Relaxed crystal structures

Cu24Al5 (I-43m), relaxed in r2SCAN:
{"group": "I-43m", "cell": {"a": 8.877}, "sites": [["Cu", "24g", 0.0924, 0.0924, 0.2831], ["Cu", "24g", 0.1382, 0.1382, 0.5442], ["Al", "2a", 0, 0, 0], ["Al", "8c", 0.3143, 0.3143, 0.3143]]}

CuAl7 (Fm-3m), relaxed in r2SCAN:
{"group": "Fm-3m", "cell": {"a": 7.876}, "sites": [["Cu", "4a", 0, 0, 0], ["Al", "4b", 0.5, 0.5, 0.5], ["Al", "24d", 0, 0.25, 0.25]]}

Cu3Al4 (Ia-3d), relaxed in r2SCAN:
{"group": "Ia-3d", "cell": {"a": 11.638}, "sites": [["Cu", "48g", 0.125, 0.3732, 0.8768], ["Al", "16a", 0, 0, 0], ["Al", "48f", 0.0085, 0, 0.25]]}

Cu3Al2 (R-3m), relaxed in r2SCAN:
{"group": "R-3m", "cell": {"a": 4.124, "c": 12.819}, "sites": [["Cu", "3a", 0, 0, 0], ["Cu", "6c", 0, 0, 0.1977], ["Al", "6c", 0, 0, 0.3968]]}

Cu5Al3 (Cmmm), relaxed in r2SCAN:
{"group": "Cmmm", "cell": {"a": 5.983, "b": 8.163, "c": 4.083}, "sites": [["Cu", "2a", 0, 0, 0], ["Cu", "4e", 0.25, 0.25, 0], ["Cu", "4h", 0.2666, 0, 0.5], ["Al", "2b", 0.5, 0, 0], ["Al", "4j", 0, 0.2361, 0.5]]}

Cu6Al5 (Cm), relaxed in r2SCAN:
{"group": "Cm", "cell": {"a": 12.193, "b": 4.08, "c": 5.887, "beta": 90.08}, "sites": [["Cu", "2a", 0, 0, 0.2689], ["Cu", "2a", 0.9943, 0, 0.7723], ["Cu", "2a", 0.4844, 0, 0.5152], ["Cu", "2a", 0.326, 0, 0.7748], ["Cu", "2a", 0.655, 0, 0.278], ["Cu", "2a", 0.6604, 0, 0.7672], ["Al", "2a", 0.4875, 0, 0.0281], ["Al", "2a", 0.1658, 0, 0.0258], ["Al", "2a", 0.8258, 0, 0.0384], ["Al", "2a", 0.164, 0, 0.519], ["Al", "2a", 0.832, 0, 0.5057]]}
